Relaxed crystal structures

VN (Fm-3m), relaxed in PBEsol:
{"group": "Fm-3m", "cell": {"a": 4.073}, "sites": [["V", "4a", 0, 0, 0], ["N", "4b", 0.5, 0.5, 0.5]]}
